Relaxed structures from a DFT study of F at the coincidence interface of Mo(001) with TiN(001)

They can include metastable forms and reference structures, such as a clean host or a free molecule. Learned potentials proposed many of the starting structures, and made any amorphous part.

A periodic cell (FMo74N36Ti36), relaxed in r2SCAN with the first 26 atoms held:
147
Lattice="6.3013 6.3013 0 -6.3013 6.3013 0 -0.3913 -0.3913 23.6406" pbc="T T T"
Ti 0.128 2.231 19.224
N -2.032 6.373 19.151
Ti 2.118 4.221 19.257
N -4.114 4.291 19.339
Ti 0.077 6.375 19.267
Ti -2.03 8.482 19.267
Ti 2.101 8.51 19.252
Ti 0.106 10.506 19.252
Ti -2.035 4.213 19.351
N 0.045 4.298 19.352
N 4.235 4.281 19.358
N 2.178 6.338 19.358
Ti -4.191 6.37 19.351
Ti 4.269 6.372 19.354
N 0.043 8.448 19.354
N -4.107 8.45 19.352
N 0.029 0.049 19.465
N -2.054 2.132 19.465
Mo -3.588 4.816 21.495
Mo -0.289 4.812 21.5
Mo 2.977 5.08 21.509
Mo -3.592 8.115 21.5
Mo -0.277 8.128 21.508
Mo -0.518 1.585 21.584
Mo 3.044 7.966 21.555
Mo -0.438 11.449 21.555
Mo -3.084 5.333 0.948
Mo 0.058 5.338 0.943
Mo -3.077 8.475 0.945
Mo 0.052 8.468 0.949
Mo 0.073 2.187 0.963
Mo 3.198 5.312 0.95
Mo 3.193 8.486 0.964
Mo 0.07 11.609 0.967
Mo -1.516 3.766 2.483
Mo 1.639 3.758 2.475
Mo -4.657 6.905 2.486
Mo -1.512 6.911 2.466
Mo 1.628 6.908 2.486
Mo 4.785 6.905 2.533
Mo -1.515 10.05 2.49
Mo 1.634 10.057 2.499
Mo 0.065 2.192 4.07
Mo -3.088 5.346 4.075
Mo 3.212 5.342 4.075
Mo 0.062 5.352 4.069
Mo -3.081 8.495 4.074
Mo 0.062 8.5 4.098
Mo 3.206 8.496 4.08
Mo 0.062 11.636 4.09
Mo -1.512 3.773 5.602
Mo 1.642 3.775 5.602
Mo -4.664 6.916 5.608
Mo -1.521 6.917 5.623
Mo 1.649 6.916 5.626
Mo 4.791 6.914 5.622
Mo -1.517 10.08 5.65
Mo 1.645 10.08 5.652
Mo 0.067 2.199 7.132
Mo -3.065 5.375 7.173
Mo 0.065 5.386 7.192
Mo 3.199 5.369 7.17
Mo -3.069 8.515 7.205
Mo 0.064 8.499 7.221
Mo 3.203 8.515 7.197
Mo 0.066 11.635 7.231
Mo -1.405 3.684 8.652
Mo 1.536 3.676 8.662
Mo -4.747 7.038 8.682
Mo 4.882 7.027 8.681
Mo -1.639 6.829 8.778
Mo 1.776 6.813 8.759
Mo -1.726 10.228 8.83
Mo 1.851 10.243 8.818
Mo 0.08 8.81 9.765
Mo 0.065 5.497 10.268
Mo 3.064 8.49 10.333
Mo 0.056 11.497 10.322
Mo -2.889 8.483 10.407
Mo 0.077 2.195 10.554
Mo -2.135 4.426 11.014
Mo 2.254 4.423 11.02
Mo -3.989 6.228 11.004
Mo 4.093 6.232 11.013
F 0.182 7.483 11.267
N -2.04 8.438 12.835
Ti -2.023 2.156 12.944
N 0.053 2.152 12.891
N 2.152 8.442 12.918
N 0.056 10.548 12.937
Ti 0.055 0.065 12.95
Ti 2.127 2.156 12.956
Ti -4.223 4.166 12.978
N -2.044 4.251 13.028
Ti 0.059 4.259 12.962
N 2.159 4.251 13.038
N -4.142 6.352 13.015
Ti -1.966 6.411 13.04
N 4.254 6.354 13.027
Ti -1.964 10.472 12.972
Ti 2.08 6.415 13.051
Ti 0.057 8.436 13.067
N 0.052 6.314 13.196
Ti -2.042 4.238 15.048
Ti -4.161 6.347 15.039
N -2.045 2.147 15.082
Ti 0.056 2.151 15.122
N 0.055 4.237 15.096
Ti 2.154 4.242 15.067
N -4.145 4.253 15.074
N -2.055 6.35 15.076
Ti 4.27 6.349 15.056
N -6.245 6.352 15.081
N 2.167 6.353 15.107
N -4.143 8.448 15.069
Ti -2.053 8.466 15.085
N 0.058 8.455 15.092
Ti 2.169 8.464 15.12
N -2.04 10.555 15.071
Ti 0.057 10.568 15.118
Ti 0.061 6.318 15.174
N 0.057 2.151 17.188
N -2.046 4.241 17.215
Ti -4.12 4.277 17.208
Ti 0.037 4.261 17.227
N 2.16 4.255 17.192
Ti 4.255 4.286 17.22
Ti -2.067 6.345 17.207
N -4.16 6.356 17.212
N 0.065 6.353 17.238
Ti 2.202 6.354 17.232
N 4.267 6.362 17.23
Ti -4.13 8.438 17.205
Ti 0.042 8.45 17.177
N -2.048 8.465 17.199
N 2.165 8.457 17.207
N 0.057 10.565 17.201
Ti 0.038 0.059 17.251
Ti -2.039 2.137 17.26
Mo -1.909 6.5 22.925
Mo -1.907 3.376 23.005
Mo 1.245 3.353 22.969
Mo -5.034 6.503 23.007
Mo 1.221 6.505 22.97
Mo -1.903 9.631 22.972
Mo 1.232 9.641 22.983
Mo 4.385 6.493 23.157

A periodic cell (FMo74N36Ti36), relaxed in r2SCAN with the first 26 atoms held:
147
Lattice="6.3013 6.3013 0 -6.3013 6.3013 0 -0.3913 -0.3913 23.6406" pbc="T T T"
Ti 0.128 2.231 19.224
N -2.032 6.373 19.151
Ti 2.118 4.221 19.257
N -4.114 4.291 19.339
Ti 0.077 6.375 19.267
Ti -2.03 8.482 19.267
Ti 2.101 8.51 19.252
Ti 0.106 10.506 19.252
Ti -2.035 4.213 19.351
N 0.045 4.298 19.352
N 4.235 4.281 19.358
N 2.178 6.338 19.358
Ti -4.191 6.37 19.351
Ti 4.269 6.372 19.354
N 0.043 8.448 19.354
N -4.107 8.45 19.352
N 0.029 0.049 19.465
N -2.054 2.132 19.465
Mo -3.588 4.816 21.495
Mo -0.289 4.812 21.5
Mo 2.977 5.08 21.509
Mo -3.592 8.115 21.5
Mo -0.277 8.128 21.508
Mo -0.518 1.585 21.584
Mo 3.044 7.966 21.555
Mo -0.438 11.449 21.555
Mo 0.059 2.159 0.978
Mo -3.097 5.305 0.964
Mo 0.044 5.308 0.963
Mo 3.185 5.284 0.964
Mo -3.09 8.446 0.963
Mo 0.038 8.439 0.962
Mo 3.181 8.456 0.981
Mo 0.055 11.582 0.98
Mo -1.535 3.724 2.509
Mo 1.62 3.717 2.502
Mo -4.676 6.864 2.509
Mo -1.531 6.867 2.492
Mo 1.61 6.863 2.502
Mo -1.536 10.008 2.506
Mo 1.616 10.014 2.512
Mo 4.768 6.863 2.552
Mo 0.043 2.137 4.091
Mo -3.111 5.282 4.107
Mo 0.039 5.291 4.115
Mo 3.188 5.279 4.104
Mo -3.103 8.434 4.114
Mo 0.033 8.432 4.117
Mo 3.179 8.434 4.113
Mo 0.041 11.576 4.109
Mo -1.545 3.711 5.641
Mo 1.615 3.715 5.639
Mo -4.685 6.849 5.638
Mo 4.755 6.847 5.647
Mo -1.544 6.847 5.676
Mo 1.604 6.848 5.651
Mo -1.544 10.006 5.67
Mo 1.611 10.006 5.663
Mo 0.044 2.114 7.158
Mo 3.184 5.275 7.231
Mo 0.029 8.416 7.239
Mo 3.154 8.424 7.232
Mo 0.039 11.529 7.234
Mo -3.12 5.264 7.251
Mo 0.026 5.289 7.277
Mo -3.086 8.427 7.265
Mo -1.507 3.501 8.682
Mo 1.533 3.585 8.695
Mo -4.809 6.934 8.696
Mo 4.889 6.942 8.715
Mo -1.661 6.718 8.838
Mo 1.723 6.813 8.779
Mo 1.686 10.066 8.823
Mo -1.646 10.155 8.835
Mo -0.145 8.481 10.03
Mo 0.049 1.904 10.472
Mo -2.827 8.471 10.483
Mo 0.113 11.113 10.735
Mo 0.283 6.224 10.816
Mo 2.631 8.397 10.778
Mo -2.407 4.366 10.89
Mo 2.41 4.508 10.927
Mo -4.074 6.244 11.009
Mo 4.169 6.227 11.019
F -0.234 4.058 11.091
Ti 0.08 8.499 12.754
N 0.063 2.17 12.885
N 0.069 6.371 12.928
N -2.064 8.471 12.861
N 2.186 8.473 12.916
N 0.068 10.597 12.881
Ti 0.057 0.12 13.007
Ti -1.984 2.186 12.999
Ti 2.116 2.192 12.973
Ti -4.166 4.223 13.012
N -2.03 4.283 12.967
N 2.169 4.28 12.981
N -4.142 6.379 13.031
Ti -1.995 6.432 12.99
Ti 2.137 6.416 13.025
Ti -1.991 10.492 12.999
Ti 0.078 4.249 13.123
N 4.276 6.371 13.053
N -2.042 6.373 15.048
N 0.062 8.478 15.022
N 0.065 0.064 15.102
N -2.046 2.172 15.1
Ti 0.06 2.166 15.125
N 2.17 2.172 15.076
N -4.137 4.274 15.081
Ti -2.05 4.274 15.061
N 0.062 4.278 15.115
Ti 2.176 4.267 15.076
N 4.267 4.27 15.076
Ti -4.139 6.379 15.059
Ti 0.062 6.398 15.057
N 2.165 6.371 15.096
Ti 4.273 6.372 15.085
Ti -2.031 8.473 15.062
Ti 2.153 8.471 15.08
Ti 0.063 10.557 15.068
Ti -2.047 2.148 17.245
N 0.06 2.165 17.201
Ti -4.119 4.288 17.195
N -2.043 4.255 17.214
Ti 0.04 4.289 17.174
N 2.162 4.266 17.193
Ti 4.26 4.295 17.209
N -4.156 6.366 17.214
Ti -2.053 6.36 17.19
N 0.069 6.374 17.191
Ti 2.197 6.368 17.223
N 4.266 6.372 17.233
Ti -4.12 8.447 17.201
N -2.038 8.476 17.188
Ti 0.045 8.456 17.199
N 2.16 8.47 17.189
N 0.062 10.568 17.183
Ti 0.04 0.059 17.252
Mo -1.919 6.485 22.936
Mo 1.235 3.338 22.98
Mo -1.914 3.363 23.019
Mo -5.043 6.49 23.017
Mo 1.216 6.49 22.977
Mo -1.913 9.621 22.978
Mo 1.228 9.629 22.988
Mo 4.378 6.481 23.167

A periodic cell (FMo74N36Ti36), relaxed in r2SCAN with the first 26 atoms held:
147
Lattice="6.3013 6.3013 0 -6.3013 6.3013 0 -0.3913 -0.3913 23.6406" pbc="T T T"
Ti 0.128 2.231 19.224
N -2.032 6.373 19.151
Ti 2.118 4.221 19.257
N -4.114 4.291 19.339
Ti 0.077 6.375 19.267
Ti -2.03 8.482 19.267
Ti 2.101 8.51 19.252
Ti 0.106 10.506 19.252
Ti -2.035 4.213 19.351
N 0.045 4.298 19.352
N 4.235 4.281 19.358
N 2.178 6.338 19.358
Ti -4.191 6.37 19.351
Ti 4.269 6.372 19.354
N 0.043 8.448 19.354
N -4.107 8.45 19.352
N 0.029 0.049 19.465
N -2.054 2.132 19.465
Mo -3.588 4.816 21.495
Mo -0.289 4.812 21.5
Mo 2.977 5.08 21.509
Mo -3.592 8.115 21.5
Mo -0.277 8.128 21.508
Mo -0.518 1.585 21.584
Mo 3.044 7.966 21.555
Mo -0.438 11.449 21.555
Mo 0.076 2.158 0.978
Mo -3.081 5.305 0.963
Mo 0.063 5.307 0.963
Mo 3.2 5.283 0.964
Mo -3.075 8.445 0.96
Mo 0.056 8.438 0.962
Mo 3.197 8.455 0.984
Mo 0.072 11.581 0.979
Mo -1.51 3.724 2.509
Mo 1.644 3.717 2.501
Mo -4.653 6.864 2.505
Mo -1.506 6.867 2.485
Mo 1.634 6.864 2.509
Mo -1.51 10.009 2.504
Mo 1.641 10.015 2.515
Mo 4.79 6.864 2.557
Mo 0.068 2.136 4.09
Mo -3.081 5.281 4.104
Mo 0.068 5.291 4.115
Mo 3.217 5.279 4.107
Mo -3.073 8.433 4.104
Mo 0.072 8.432 4.117
Mo 3.21 8.435 4.121
Mo 0.068 11.576 4.109
Mo -1.507 3.713 5.639
Mo 1.654 3.713 5.639
Mo -4.651 6.848 5.631
Mo -1.497 6.849 5.647
Mo 1.651 6.846 5.678
Mo 4.789 6.848 5.655
Mo -1.504 10.008 5.66
Mo 1.651 10.003 5.671
Mo 0.064 2.114 7.158
Mo -3.074 5.277 7.233
Mo 3.229 5.261 7.248
Mo -3.046 8.426 7.232
Mo 0.076 8.415 7.237
Mo 0.07 11.529 7.235
Mo 0.082 5.289 7.277
Mo 3.194 8.426 7.263
Mo 1.618 3.504 8.684
Mo -1.423 3.585 8.692
Mo -4.775 6.942 8.706
Mo 4.922 6.936 8.703
Mo 1.768 6.718 8.831
Mo -1.611 6.813 8.782
Mo -1.575 10.07 8.826
Mo 1.752 10.153 8.831
Mo 0.253 8.48 10.032
Mo 0.064 1.9 10.472
Mo 2.937 8.467 10.476
Mo 0.009 11.121 10.728
Mo -0.158 6.223 10.811
Mo -2.523 8.407 10.774
Mo 2.519 4.374 10.894
Mo -2.305 4.501 10.921
Mo -4.055 6.229 11.012
Mo 4.187 6.245 11.016
F 0.347 4.052 11.089
Ti 0.041 8.499 12.751
N 0.046 2.17 12.886
N 0.048 6.37 12.926
N -2.07 8.474 12.9
N 2.179 8.468 12.885
N 0.045 10.597 12.879
Ti 0.054 0.12 13.006
Ti -2.006 2.191 12.967
Ti 2.097 2.189 13.004
Ti -4.197 4.188 13.004
N -2.052 4.279 12.968
N 2.146 4.284 12.978
N -4.16 6.37 13.04
Ti -2.018 6.415 13.014
Ti 2.112 6.433 12.999
N 4.256 6.379 13.043
Ti -2.02 10.527 13.009
Ti 0.04 4.249 13.124
N 0.055 8.478 15.022
N 0.05 0.064 15.103
N -2.055 2.172 15.09
Ti 0.053 2.166 15.126
N 2.162 2.171 15.085
N -4.15 4.269 15.074
Ti -2.06 4.263 15.056
N 0.05 4.279 15.116
Ti 2.165 4.276 15.08
N 4.253 4.275 15.081
Ti -4.158 6.37 15.063
N -2.05 6.368 15.066
Ti 0.058 6.399 15.057
N 2.158 6.375 15.076
Ti 4.254 6.382 15.078
Ti -2.036 8.474 15.053
Ti 2.146 8.472 15.091
Ti 0.051 10.558 15.069
N 0.053 2.165 17.201
Ti -4.124 4.285 17.189
N -2.048 4.253 17.214
Ti 0.036 4.288 17.174
N 2.158 4.268 17.192
Ti 4.254 4.297 17.213
N -4.159 6.366 17.215
Ti -2.06 6.358 17.199
N 0.062 6.374 17.191
Ti 2.189 6.368 17.212
N 4.262 6.372 17.232
Ti -4.124 8.449 17.194
N -2.042 8.476 17.185
Ti 0.045 8.456 17.198
N 2.157 8.469 17.191
N 0.056 10.568 17.183
Ti 0.037 0.059 17.253
Ti -2.05 2.146 17.255
Mo -1.909 6.486 22.933
Mo 1.245 3.34 22.98
Mo -1.905 3.362 23.019
Mo -5.034 6.49 23.017
Mo 1.224 6.491 22.978
Mo -1.903 9.621 22.977
Mo 1.237 9.629 22.989
Mo 4.386 6.481 23.169

A periodic cell (FMo73N36Ti36), relaxed in r2SCAN with the first 26 atoms held:
146
Lattice="6.3013 6.3013 0 -6.3013 6.3013 0 -0.3913 -0.3913 23.6406" pbc="T T T"
Ti 0.128 2.231 19.224
N -2.032 6.373 19.151
Ti 2.118 4.221 19.257
N -4.114 4.291 19.339
Ti 0.077 6.375 19.267
Ti -2.03 8.482 19.267
Ti 2.101 8.51 19.252
Ti 0.106 10.506 19.252
Ti -2.035 4.213 19.351
N 0.045 4.298 19.352
N 4.235 4.281 19.358
N 2.178 6.338 19.358
Ti -4.191 6.37 19.351
Ti 4.269 6.372 19.354
N 0.043 8.448 19.354
N -4.107 8.45 19.352
N 0.029 0.049 19.465
N -2.054 2.132 19.465
Mo -3.588 4.816 21.495
Mo -0.289 4.812 21.5
Mo 2.977 5.08 21.509
Mo -3.592 8.115 21.5
Mo -0.277 8.128 21.508
Mo -0.518 1.585 21.584
Mo 3.044 7.966 21.555
Mo -0.438 11.449 21.555
Mo 0.077 2.169 0.993
Mo -3.08 5.317 0.978
Mo 0.063 5.322 0.97
Mo 3.203 5.294 0.981
Mo -3.073 8.457 0.971
Mo 0.055 8.453 0.973
Mo 3.198 8.468 0.992
Mo 0.074 11.595 0.99
Mo -1.506 3.742 2.526
Mo 1.645 3.735 2.518
Mo -4.649 6.884 2.538
Mo -1.504 6.886 2.505
Mo 1.637 6.883 2.525
Mo -1.511 10.028 2.536
Mo 1.643 10.035 2.527
Mo 4.793 6.883 2.572
Mo 0.075 2.162 4.13
Mo -3.075 5.308 4.134
Mo 0.073 5.318 4.12
Mo 3.219 5.302 4.132
Mo -3.074 8.456 4.123
Mo 0.067 8.461 4.135
Mo 3.214 8.456 4.127
Mo 0.07 11.606 4.123
Mo -1.5 3.737 5.66
Mo 1.659 3.739 5.668
Mo -4.644 6.877 5.697
Mo -1.504 6.884 5.687
Mo 1.651 6.882 5.689
Mo 4.795 6.874 5.676
Mo -1.507 10.039 5.725
Mo 1.652 10.038 5.676
Mo 0.095 2.138 7.231
Mo -3.078 5.313 7.311
Mo 0.07 5.34 7.27
Mo 3.224 5.307 7.284
Mo -3.067 8.435 7.287
Mo 0.075 8.467 7.254
Mo 3.199 8.455 7.262
Mo 0.095 11.607 7.253
Mo -1.391 3.636 8.74
Mo 1.523 3.628 8.746
Mo 4.908 6.982 8.717
Mo -1.535 6.845 8.843
Mo 1.707 10.071 8.763
Mo 1.733 6.806 8.874
Mo -4.63 6.938 8.874
Mo -1.607 10.132 8.945
Mo 0.061 8.514 10.018
Mo 0.061 11.575 10.297
Mo -2.876 8.415 10.474
Mo 2.927 8.38 10.545
Mo -0.017 2.287 10.597
Mo 0.039 5.757 10.718
Mo -2.081 4.482 10.921
Mo 2.279 4.355 11.023
F -4.219 4.782 11.038
Mo 4.107 6.216 11.021
Ti 0.075 8.443 12.649
N 0.051 6.346 12.846
N -2.076 8.441 12.793
N 2.185 8.48 12.81
N 0.051 2.146 12.89
Ti -2.009 2.185 12.943
N 0.062 10.577 12.888
Ti 0.083 0.086 12.993
Ti 0.043 4.196 12.974
N 2.152 4.248 13.03
N -2.066 4.277 12.998
Ti -2.071 6.422 12.992
Ti 2.112 6.422 13.005
N 4.258 6.358 13.028
Ti -4.191 8.398 12.973
Ti -1.961 10.477 12.965
Ti -4.208 4.292 13.055
N -4.157 6.36 13.057
Ti -2.049 4.263 15.049
N -2.046 6.362 15.035
Ti 0.056 6.384 15.027
Ti -2.025 8.466 15.046
N 0.057 8.461 15.02
N 0.049 0.053 15.088
N -2.056 2.164 15.073
Ti 0.048 2.166 15.109
N 2.16 2.16 15.068
N -4.151 4.267 15.088
N 0.05 4.272 15.072
Ti 2.155 4.251 15.051
N 4.259 4.26 15.057
Ti -4.148 6.372 15.104
N 2.156 6.362 15.064
Ti 4.256 6.36 15.052
Ti 2.137 8.468 15.061
Ti 0.052 10.534 15.09
Ti 0.033 0.061 17.239
Ti -2.048 2.143 17.248
N 0.053 2.162 17.187
Ti -4.126 4.278 17.171
N -2.044 4.25 17.207
Ti 0.037 4.283 17.193
N 2.157 4.263 17.181
Ti 4.253 4.29 17.207
N -4.159 6.364 17.233
Ti -2.046 6.355 17.185
N 0.064 6.365 17.176
Ti 2.182 6.362 17.193
N 4.259 6.367 17.223
Ti -4.128 8.446 17.195
Ti 0.045 8.449 17.196
N -2.041 8.472 17.179
N 2.157 8.463 17.182
N 0.053 10.562 17.192
Mo -1.909 6.491 22.944
Mo 1.248 3.343 22.989
Mo -1.905 3.368 23.026
Mo -5.034 6.495 23.029
Mo 1.227 6.497 22.989
Mo -1.901 9.627 22.995
Mo 1.24 9.636 22.995
Mo 4.388 6.485 23.174

A periodic cell (FMo73N36Ti36), relaxed in r2SCAN with the first 26 atoms held:
146
Lattice="6.3013 6.3013 0 -6.3013 6.3013 0 -0.3913 -0.3913 23.6406" pbc="T T T"
Ti 0.128 2.231 19.224
N -2.032 6.373 19.151
Ti 2.118 4.221 19.257
N -4.114 4.291 19.339
Ti 0.077 6.375 19.267
Ti -2.03 8.482 19.267
Ti 2.101 8.51 19.252
Ti 0.106 10.506 19.252
Ti -2.035 4.213 19.351
N 0.045 4.298 19.352
N 4.235 4.281 19.358
N 2.178 6.338 19.358
Ti -4.191 6.37 19.351
Ti 4.269 6.372 19.354
N 0.043 8.448 19.354
N -4.107 8.45 19.352
N 0.029 0.049 19.465
N -2.054 2.132 19.465
Mo -3.588 4.816 21.495
Mo -0.289 4.812 21.5
Mo 2.977 5.08 21.509
Mo -3.592 8.115 21.5
Mo -0.277 8.128 21.508
Mo -0.518 1.585 21.584
Mo 3.044 7.966 21.555
Mo -0.438 11.449 21.555
Mo 0.068 2.171 0.987
Mo -3.087 5.319 0.98
Mo 0.055 5.322 0.973
Mo 3.194 5.297 0.981
Mo -3.082 8.46 0.975
Mo 0.048 8.452 0.975
Mo 3.191 8.469 0.996
Mo 0.065 11.595 0.995
Mo -1.522 3.745 2.53
Mo 1.635 3.738 2.522
Mo -4.661 6.882 2.531
Mo -1.518 6.886 2.512
Mo 1.623 6.885 2.529
Mo -1.519 10.028 2.529
Mo 1.63 10.034 2.539
Mo 4.778 6.882 2.579
Mo 0.058 2.162 4.101
Mo -3.094 5.31 4.141
Mo 0.056 5.322 4.13
Mo 3.205 5.308 4.141
Mo -3.083 8.46 4.13
Mo 0.055 8.46 4.143
Mo 3.195 8.461 4.139
Mo 0.057 11.599 4.139
Mo -1.534 3.75 5.668
Mo 1.648 3.751 5.665
Mo -4.656 6.869 5.668
Mo -1.522 6.882 5.701
Mo 1.636 6.882 5.702
Mo 4.764 6.867 5.685
Mo -1.522 10.039 5.703
Mo 1.633 10.037 5.706
Mo 0.059 2.162 7.079
Mo -3.094 5.311 7.317
Mo 0.057 5.327 7.296
Mo 3.207 5.307 7.313
Mo -3.075 8.461 7.295
Mo 0.055 8.458 7.261
Mo 3.191 8.46 7.297
Mo 0.056 11.595 7.298
Mo -1.329 3.55 8.773
Mo 1.447 3.548 8.771
Mo -4.853 7.073 8.77
Mo 4.972 7.073 8.775
Mo -1.612 6.792 8.864
Mo 1.726 6.792 8.858
Mo -1.612 10.13 8.86
Mo 1.727 10.129 8.86
F 0.053 2.159 10.012
Mo 0.06 8.462 10.026
Mo 0.065 5.781 10.664
Mo -2.63 8.469 10.658
Mo 2.74 8.458 10.661
Mo 0.056 11.145 10.663
Mo -2.218 4.431 10.968
Mo 2.327 4.434 10.972
Mo -3.976 6.187 10.969
Mo 4.09 6.189 10.977
Ti 0.061 8.464 12.611
N 0.059 6.348 12.847
N -2.056 8.463 12.844
N 2.173 8.46 12.861
N 0.056 10.577 12.862
Ti 0.057 0.132 12.984
Ti -1.972 2.161 12.985
N 0.054 2.157 12.972
Ti 2.086 2.163 12.986
Ti -4.205 4.198 13.016
Ti 0.059 4.189 12.986
N -2.044 4.262 12.983
N 2.16 4.263 12.993
N -4.143 6.362 12.983
Ti -1.98 6.424 13.001
Ti 2.099 6.423 13.018
N 4.258 6.361 12.996
Ti -1.981 10.503 13.017
Ti -2.035 4.252 15.037
Ti -4.153 6.369 15.037
N -2.047 6.358 15.038
Ti 0.06 6.387 15.041
Ti -2.017 8.465 15.04
N 0.059 8.464 15.028
N -2.053 2.161 15.083
Ti 0.058 2.162 15.149
N -4.138 4.266 15.067
N 0.056 4.273 15.07
Ti 2.148 4.251 15.055
N 4.257 4.267 15.069
N -6.243 6.352 15.083
N 2.164 6.36 15.069
Ti 4.27 6.371 15.057
N -4.131 8.46 15.069
Ti 2.133 8.465 15.067
Ti 0.059 10.538 15.066
Ti 0.041 0.055 17.239
Ti -2.049 2.144 17.239
N 0.056 2.16 17.206
Ti -4.125 4.28 17.174
N -2.045 4.25 17.206
Ti 0.038 4.284 17.19
N 2.159 4.262 17.184
Ti 4.26 4.288 17.192
N -4.154 6.36 17.206
Ti -2.051 6.354 17.181
N 0.065 6.365 17.179
Ti 2.183 6.363 17.192
N 4.261 6.366 17.225
Ti -4.121 8.443 17.19
N -2.04 8.471 17.179
Ti 0.046 8.45 17.205
N 2.159 8.464 17.182
N 0.059 10.564 17.182
Mo -1.914 6.492 22.949
Mo 1.241 3.344 22.991
Mo -1.91 3.367 23.028
Mo -5.039 6.496 23.027
Mo 1.223 6.497 22.989
Mo -1.907 9.629 22.989
Mo 1.232 9.637 23.001
Mo 4.384 6.488 23.179

A periodic cell (FMo73N36Ti36), relaxed in r2SCAN with the first 26 atoms held:
146
Lattice="6.3013 6.3013 0 -6.3013 6.3013 0 -0.3913 -0.3913 23.6406" pbc="T T T"
Ti 0.128 2.231 19.224
N -2.032 6.373 19.151
Ti 2.118 4.221 19.257
N -4.114 4.291 19.339
Ti 0.077 6.375 19.267
Ti -2.03 8.482 19.267
Ti 2.101 8.51 19.252
Ti 0.106 10.506 19.252
Ti -2.035 4.213 19.351
N 0.045 4.298 19.352
N 4.235 4.281 19.358
N 2.178 6.338 19.358
Ti -4.191 6.37 19.351
Ti 4.269 6.372 19.354
N 0.043 8.448 19.354
N -4.107 8.45 19.352
N 0.029 0.049 19.465
N -2.054 2.132 19.465
Mo -3.588 4.816 21.495
Mo -0.289 4.812 21.5
Mo 2.977 5.08 21.509
Mo -3.592 8.115 21.5
Mo -0.277 8.128 21.508
Mo -0.518 1.585 21.584
Mo 3.044 7.966 21.555
Mo -0.438 11.449 21.555
Mo 0.062 2.175 0.999
Mo -3.094 5.322 0.993
Mo 0.048 5.324 0.98
Mo 3.189 5.302 0.993
Mo -3.089 8.464 0.982
Mo 0.043 8.459 0.988
Mo 3.187 8.473 1.002
Mo 0.059 11.602 1.002
Mo -1.528 3.75 2.54
Mo 1.625 3.743 2.531
Mo -4.671 6.891 2.54
Mo -1.526 6.894 2.517
Mo 1.616 6.89 2.534
Mo -1.529 10.036 2.535
Mo 1.622 10.041 2.543
Mo 4.772 6.89 2.586
Mo 0.046 2.172 4.128
Mo 0.046 5.331 4.14
Mo -3.097 8.469 4.143
Mo 3.185 8.47 4.149
Mo 0.046 11.612 4.149
Mo -3.105 5.319 4.168
Mo 3.194 5.316 4.167
Mo 0.042 8.472 4.169
Mo -1.543 3.757 5.692
Mo 1.629 3.758 5.689
Mo -4.676 6.888 5.69
Mo -1.526 6.902 5.707
Mo 1.614 6.902 5.707
Mo 4.755 6.885 5.705
Mo -1.526 10.043 5.712
Mo 1.613 10.041 5.713
Mo 0.039 2.176 7.2
Mo 3.185 5.329 7.343
Mo 0.034 5.366 7.296
Mo -3.066 8.48 7.299
Mo 0.038 8.474 7.34
Mo 3.15 8.482 7.295
Mo 0.037 11.583 7.299
Mo -3.115 5.33 7.352
Mo 1.494 3.639 8.746
Mo -4.802 7.017 8.743
Mo -1.414 3.63 8.752
Mo 1.692 6.822 8.849
Mo 4.878 7.024 8.751
Mo -1.61 6.841 8.888
Mo -1.58 10.096 8.905
Mo 1.677 10.125 8.885
Mo 0.04 2.172 10.568
Mo 0.059 5.731 10.649
Mo -2.796 8.479 10.574
Mo 0.042 11.307 10.578
Mo 2.782 8.46 10.654
F 0.518 8.003 10.893
Mo -2.177 4.389 11.004
Mo 2.266 4.423 10.997
Mo -4.007 6.217 10.984
Mo 4.1 6.254 11.004
N -2.051 8.457 12.725
N 0.061 10.571 12.742
N 0.06 6.325 12.817
N 2.195 8.456 12.831
N 0.061 2.152 12.881
Ti 0.061 8.46 12.907
Ti 0.057 0.107 12.967
Ti -1.985 2.158 12.972
Ti 2.108 2.16 12.971
Ti -4.206 4.2 12.99
Ti 0.061 4.2 12.974
N -2.043 4.259 13.02
N 2.163 4.261 13.024
N -4.139 6.354 13.005
Ti -1.984 6.422 12.976
Ti 2.11 6.408 13.031
N 4.259 6.357 13.03
Ti -1.979 10.497 12.955
Ti -2.043 4.256 15.04
Ti -4.145 6.356 15.035
N -2.043 6.358 15.037
Ti 0.06 6.357 15.038
Ti -2.036 8.463 15.013
N 0.06 8.46 14.996
Ti 0.058 10.556 15.034
N -2.045 2.157 15.084
Ti 0.058 2.156 15.111
N -4.14 4.26 15.066
N 0.06 4.261 15.072
Ti 2.166 4.254 15.06
N -6.241 6.352 15.079
N 2.166 6.357 15.083
Ti 4.267 6.354 15.06
N -4.134 8.456 15.066
Ti 2.162 8.462 15.06
N -2.037 10.559 15.056
Ti 0.046 8.45 17.136
Ti 0.043 0.055 17.246
Ti -2.043 2.14 17.248
N 0.059 2.159 17.184
N -2.043 4.248 17.204
Ti -4.125 4.28 17.186
Ti 0.042 4.279 17.196
N 2.162 4.259 17.181
Ti 4.26 4.288 17.212
N -4.154 6.359 17.201
Ti -2.053 6.35 17.187
N 0.065 6.362 17.177
Ti 2.189 6.359 17.201
N 4.266 6.363 17.223
Ti -4.121 8.44 17.194
N -2.04 8.469 17.167
N 2.161 8.463 17.18
N 0.059 10.562 17.169
Mo -1.915 6.495 22.948
Mo 1.239 3.346 22.996
Mo -1.912 3.368 23.032
Mo -5.042 6.497 23.032
Mo 1.218 6.499 22.991
Mo -1.909 9.629 22.992
Mo 1.228 9.636 23.001
Mo 4.381 6.49 23.181
